Relaxed structures: amorphous Co44P21Fe20Ni15

A learned potential made each cell by melting and quenching, and DFT then relaxed it at 0 K.

A cell of the glass, with its volume free (Co43Fe20Ni15P21), relaxed in r2SCAN:
99
Lattice="10.3546 0 0 0 10.3546 0 0 0 10.3546" pbc="T T T"
P 4.155 5.548 0.149
Fe 8.159 7.414 0.236
Ni 0.828 2.029 0.353
P 0.548 6.035 0.542
Co 7.545 1.229 0.641
Fe 2.749 7.293 0.673
Co 0.197 8.145 0.82
Fe 9.68 0.211 0.883
Ni 3.306 1.64 0.875
Fe 6.46 9.35 0.92
Fe 3.934 9.58 0.883
P 5.776 2.567 1.021
Fe 2.485 4.26 1.022
Co 7.656 3.633 1.29
Co 5.319 7.159 1.34
P 1.662 0.119 1.387
Co 5.393 4.573 1.679
P 7.285 5.767 1.701
Co 0.086 4.101 1.782
Ni 9.348 6.393 2.249
P 9.059 8.871 2.22
Co 5.312 0.929 2.312
Co 9.145 2.094 2.431
Fe 3.655 5.698 2.701
Fe 1.399 6.741 2.707
Co 7.33 7.805 2.665
P 3.39 8.102 2.74
Co 1.37 1.875 2.8
Co 3.81 3.03 2.842
Co 7.682 0.247 2.903
Co 5.307 9.123 3.048
Co 0.675 9.422 3.146
Co 3.073 10.341 3.111
P 1.831 4.201 3.266
Fe 6.274 2.895 3.443
Fe 8.356 4.348 3.459
Co 6.316 5.781 3.694
Co 10.341 3.164 4.232
Ni 10.043 0.773 4.305
P 4.232 1.477 4.353
Fe 0.047 5.476 4.462
Co 4.452 7.089 4.474
P 0.07 7.695 4.48
P 6.479 8.258 4.6
Co 8.65 9.032 4.561
Co 8.15 2.012 4.662
Co 2.256 8.282 4.673
Ni 6.16 0.526 4.84
Co 4.593 4.524 4.788
Co 2.424 5.708 4.85
Co 2.489 2.954 5.004
Fe 8.231 6.597 5.035
Co 2.02 0.569 5.227
Fe 4.292 9.278 5.407
P 6.6 4.876 5.687
Co 8.621 4.162 5.846
Co 0.366 9.426 5.884
Ni 6.074 2.789 6.004
Co 10.348 2.227 6.347
Co 8.829 0.298 6.449
Ni 4.138 1.081 6.513
P 3.223 4.458 6.484
Co 0.993 7.053 6.489
Fe 5.937 6.978 6.57
Fe 6.98 9.198 6.554
Ni 1.044 4.42 6.684
Fe 3.447 6.892 6.714
P 9.701 5.701 6.887
P 8.137 2.373 7.001
Co 8.833 7.919 6.984
Ni 2.515 9.206 7.17
Fe 2.125 2.305 7.305
Co 6.575 0.968 7.547
Co 5.264 4.707 7.582
Co 4.977 9.279 7.715
Co 0.666 0.553 7.913
Fe 7.695 5.655 7.911
P 5.007 2.39 8.016
P 0.452 8.63 7.962
Co 9.334 3.782 8.193
Co 2.976 4.819 8.579
Ni 6.895 7.948 8.734
Ni 3.256 0.699 8.789
Co 8.88 1.298 8.836
Fe 1.899 6.853 8.836
Co 9.917 6.72 8.871
Ni 4.648 6.928 8.887
Co 7 3.086 9.109
P 3.467 8.75 9.206
P 7.203 10.108 9.185
Co 9.194 9.181 9.266
P 2.469 2.774 9.501
Co 0.79 4.318 9.552
Ni 5.408 0.959 9.847
Co 4.57 3.442 9.848
Fe 6.415 5.422 9.846
Ni 1.523 9.533 9.774
Ni 8.859 5.117 10.242
P 9.219 2.874 10.338

A cell of the glass, with its volume free (Co45Fe20Ni15P21), relaxed in r2SCAN:
101
Lattice="10.3958 0 0 0 10.3958 0 0 0 10.3958" pbc="T T T"
P 5.123 8.787 0.248
Co 0.856 8.451 0.331
Co 6.838 2.855 0.397
P 2.386 3.802 0.456
Co 8.899 7.738 0.578
Fe 3.687 0.185 0.662
Co 10.209 0.557 0.65
Co 7.263 5.466 0.943
Co 0.276 3.149 1.085
Ni 4.791 6.101 1.19
Fe 7.869 9.928 1.17
P 8.678 1.955 1.263
P 1.705 10.138 1.449
Co 6.654 7.89 1.552
P 5.185 1.774 1.731
P 2.692 6.746 1.677
P 9.231 4.703 1.857
Fe 0.357 6.581 1.992
Co 4.141 8.323 2.104
Ni 3.056 2.432 2.198
Co 5.4 3.961 2.332
Co 2.011 4.777 2.346
Co 10.002 8.947 2.343
Ni 5.735 10.172 2.357
Co 8.52 6.687 2.711
Co 7.1 1.903 2.839
Ni 0.973 1.131 2.939
Co 1.789 8.314 2.917
Ni 9.078 0.493 3.062
Ni 3.2 10.311 3.136
Ni 9.503 2.823 3.225
Fe 6.245 6.263 3.189
Co 7.589 4.306 3.396
Ni 7.822 8.81 3.456
Co 3.962 6.148 3.554
P 3.571 3.943 3.853
Co 10.1 5.018 3.89
Ni 4.838 1.919 3.996
Co 1.422 3.194 4.019
Co 5.499 8.431 3.958
Fe 1.708 6.293 4.251
Co 10.051 7.67 4.269
P 8.29 1.703 4.737
Fe 6.6 0.226 4.815
Ni 5.561 4.488 4.845
Ni 1.061 9.699 4.766
Co 3.333 8.146 4.931
Co 2.507 1.235 5.05
P 4.374 10.264 4.969
Fe 7.959 5.973 5.119
Ni 9.052 9.914 5.289
Fe 0.206 1.518 5.538
P 7.273 8.302 5.548
Co 8.84 3.641 5.597
Ni 5.43 6.725 5.575
P 10.374 5.939 5.829
Co 6.436 2.495 5.904
Ni 3.758 3.142 5.902
Co 3.26 5.689 5.891
Fe 1.088 4.035 6.162
Co 1.362 7.687 6.291
Co 9.189 7.634 6.455
Co 5.425 9.003 6.548
P 7.086 4.465 6.738
Fe 2.734 9.735 6.79
Co 4.616 1.024 6.874
Fe 8.326 1.385 7.079
Fe 0.229 9.697 7.186
Fe 1.966 1.854 7.35
P 9.982 2.968 7.387
Co 6.927 6.907 7.414
Co 5.082 5.087 7.461
Co 3.862 7.336 7.491
Fe 8.087 9.372 7.497
P 2.944 4.142 7.587
Fe 9.259 5.208 7.653
Fe 1.436 5.863 7.781
P 6.311 0.208 8.04
Fe 6.171 2.559 8.376
P 1.879 8.056 8.509
Co 0.016 1.191 8.601
Co 10.081 7.448 8.681
Co 4.391 9.537 8.712
P 3.647 1.24 8.862
Co 7.209 4.727 8.927
Fe 1.022 3.801 8.965
Co 1.957 10.106 9.171
P 7.977 6.729 9.314
Co 3.488 5.098 9.445
Co 5.521 6.752 9.355
Co 8.074 0.833 9.461
Fe 8.943 3.064 9.508
Co 6.988 8.794 9.502
P 9.575 9.531 9.464
Co 3.311 7.598 10.089
Co 1.876 1.78 10.211
P 5.462 4.533 10.182
Ni 9.546 5.336 10.19
Fe 1.366 6.066 10.224
Co 5.885 0.585 10.265
Co 4.287 2.705 10.381

A cell of the glass, with its volume free (Co43Fe20Ni15P21), relaxed in r2SCAN:
99
Lattice="10.3453 0 0 0 10.3453 0 0 0 10.3453" pbc="T T T"
Fe 6.996 9.71 0.047
Co 6.525 3.476 0.065
Co 7.523 5.858 0.076
P 5.839 7.344 0.176
Co 9.824 5.311 0.34
Co 2.721 2.805 0.357
Co 3.608 7.176 0.409
Co 1.699 0.718 0.988
Co 4.301 0.728 1.005
P 2.959 9.273 0.966
P 1.484 4.482 1.08
Fe 1.37 6.768 1.111
Co 0.216 2.62 1.19
Co 6.728 1.471 1.432
P 8.647 8.941 1.372
Fe 3.698 4.977 1.498
Ni 9.139 0.677 1.641
Fe 5.057 8.868 1.719
Fe 0.671 9.135 1.668
Co 4.642 2.823 1.979
Co 8.222 3.245 1.965
Co 6.077 4.906 1.953
Co 9.459 7.103 2.041
Ni 6.953 7.33 2.122
P 8.165 5.466 2.358
Co 10.336 4.831 2.65
Ni 7.078 9.729 2.718
Co 2.74 8.08 2.784
P 5.36 0.758 3.035
Fe 2.309 2.982 3.013
Ni 4.626 6.687 2.995
Fe 2.952 0.283 3.183
Co 0.617 0.905 3.247
P 10.042 2.855 3.386
P 0.705 7.462 3.364
Co 2.354 5.428 3.488
Co 9.408 9.206 3.539
Co 6.367 2.822 3.638
Co 8.24 1.21 3.837
Co 4.44 4.311 3.797
Ni 4.9 9.057 3.978
Fe 8.282 4.135 4.318
Fe 6.45 5.772 4.278
Fe 9.152 6.533 4.378
Co 7.253 8.092 4.435
Co 4.155 1.963 4.498
Co 1.472 9.259 4.72
Co 0.441 4.513 5.018
P 3.281 7.992 4.963
Fe 6.234 0.352 5.148
Co 1.355 6.774 5.249
P 10.096 0.132 5.261
Ni 1.843 1.474 5.365
Co 9.715 2.232 5.441
Co 3.86 5.933 5.495
Co 2.974 3.692 5.574
P 7.46 2.376 5.667
Ni 5.841 3.877 5.879
Fe 3.722 10.297 5.879
Fe 9.687 8.334 6.032
Fe 5.231 8.096 6.206
Ni 7.704 6.543 6.385
P 7.391 8.826 6.438
P 10.053 6.023 6.498
Co 8.307 0.485 6.551
P 0.883 3.16 6.616
Co 8.781 4.133 6.802
P 5.613 5.984 6.784
Ni 1.953 8.194 7.019
Fe 4.607 1.976 7.08
Co 1.896 5.326 7.123
Fe 1.604 0.256 7.466
Co 4.212 4.476 7.627
Ni 5.972 10.092 7.644
Co 7.045 2.462 7.838
P 3.756 9.224 7.808
Ni 9.819 2.027 8.002
Fe 2.489 2.874 8.056
Co 6.807 4.834 8.166
Fe 3.736 6.885 8.283
P 0.129 8.532 8.282
Co 8.376 8.883 8.3
Ni 9.066 6.072 8.414
Ni 6.441 7.374 8.444
P 7.984 0.575 8.707
Co 1.148 6.595 9
Fe 3.358 0.852 9.138
Fe 0.578 4.048 9.065
P 8.524 4.029 9.235
Co 2.011 8.94 9.415
Co 5.807 1.299 9.538
P 1.054 1.689 9.494
P 4.478 3.183 9.468
Co 2.752 5.039 9.545
Co 10.046 10.3 9.648
Co 4.734 9.176 9.676
Ni 5.132 5.391 9.883
Co 8.482 2.062 10.149
Ni 9.536 7.754 10.11

A cell of the glass, with its volume free (Co45Fe20Ni15P21), relaxed in r2SCAN:
101
Lattice="10.4186 0 0 0 10.4186 0 0 0 10.4186" pbc="T T T"
Co 4.631 2.694 0.094
Co 0.719 1.067 0.214
Co 1.878 9.005 0.199
Ni 9.292 3.122 0.313
P 8.99 0.817 0.547
Ni 1.417 3.701 0.521
Co 3.815 5.081 0.537
P 5.357 0.517 0.691
Fe 10.236 7.694 0.685
Co 2.037 6.712 1.169
P 4.101 7.341 1.191
Co 6.24 8.444 1.414
Ni 10.206 5.339 1.548
Co 7.984 6.768 1.514
Co 8.406 9.287 1.484
P 2.043 0.137 1.739
Co 5.775 6.037 1.902
P 3.151 3.515 1.951
Fe 7.864 4.348 1.998
Fe 5.479 3.686 2.145
Co 3.911 9.402 2.118
Ni 4.05 1.456 2.31
Ni 10.293 0.154 2.436
P 10.108 3.191 2.35
Fe 8.186 1.776 2.488
Co 1.574 2.062 2.541
Co 6.35 0.154 2.655
Co 1.459 8.586 2.701
Ni 3.407 5.559 2.971
P 1.168 6.348 3.02
Fe 9.591 7.89 3.078
Co 1.356 4.216 3.477
Co 5.005 7.68 3.567
Co 7.239 8.363 3.592
P 5.701 1.953 3.702
Co 7.398 5.965 3.781
P 8.53 10.19 3.797
Co 2.278 0.177 4.013
Co 9.719 5.644 4.018
Ni 3.758 3.277 4.147
Ni 8.805 3.498 4.165
P 5.181 5.535 4.216
P 3.066 8.486 4.227
Co 6.476 3.809 4.423
Fe 4.711 10.354 4.418
Fe 0.026 1.747 4.471
Co 0.067 9.487 4.66
Co 7.583 1.392 4.945
Co 1.045 7.198 4.99
Co 8.808 7.405 5.279
P 0.24 4.001 5.392
Co 3.566 6.625 5.356
Co 5.276 2.064 5.845
Co 2.233 4.754 5.833
Co 6.304 6.984 5.758
Fe 7.321 9.311 5.825
P 1.187 0.526 5.953
Ni 8.044 5.135 5.979
Co 4.613 8.655 6.054
Co 2.103 8.97 6.228
Co 4.863 4.657 6.259
P 3.351 2.965 6.381
Co 3.322 0.664 6.491
Fe 9.44 0.512 6.585
Fe 9.114 2.879 6.589
P 6.874 3.384 6.55
Co 10.251 5.822 6.587
P 5.479 0.093 6.782
Co 1.176 2.532 6.885
Fe 10.157 8.498 6.866
Fe 1.926 6.69 7.229
Co 7.234 1.278 7.516
Fe 8.136 7.176 7.531
Co 4.462 6.749 7.574
Fe 6.521 5.553 7.952
P 8.18 9.567 7.989
Co 6.065 8.497 8.084
Fe 3.552 9.269 8.194
Fe 1.419 0.28 8.314
Co 5.55 3.106 8.281
Ni 3.23 2.191 8.422
Co 8.011 3.72 8.522
Ni 2.411 4.595 8.553
P 1.365 8.445 8.59
Fe 9.422 1.605 8.721
Ni 10.36 4.253 8.675
Ni 5.161 0.73 8.829
Ni 10.172 6.909 8.782
P 4.511 4.882 8.933
P 1.223 2.513 9.122
Co 3.097 7.07 9.436
Fe 9.855 9.525 9.506
Co 5.649 6.737 9.898
Co 7.898 7.869 9.863
Co 7.233 10.219 9.869
Co 8.554 5.523 9.989
P 1.089 5.677 10.001
Co 4.824 8.994 10.11
Fe 6.995 2.168 10.169
Ni 3.237 0.599 10.328
Fe 6.451 4.518 10.369
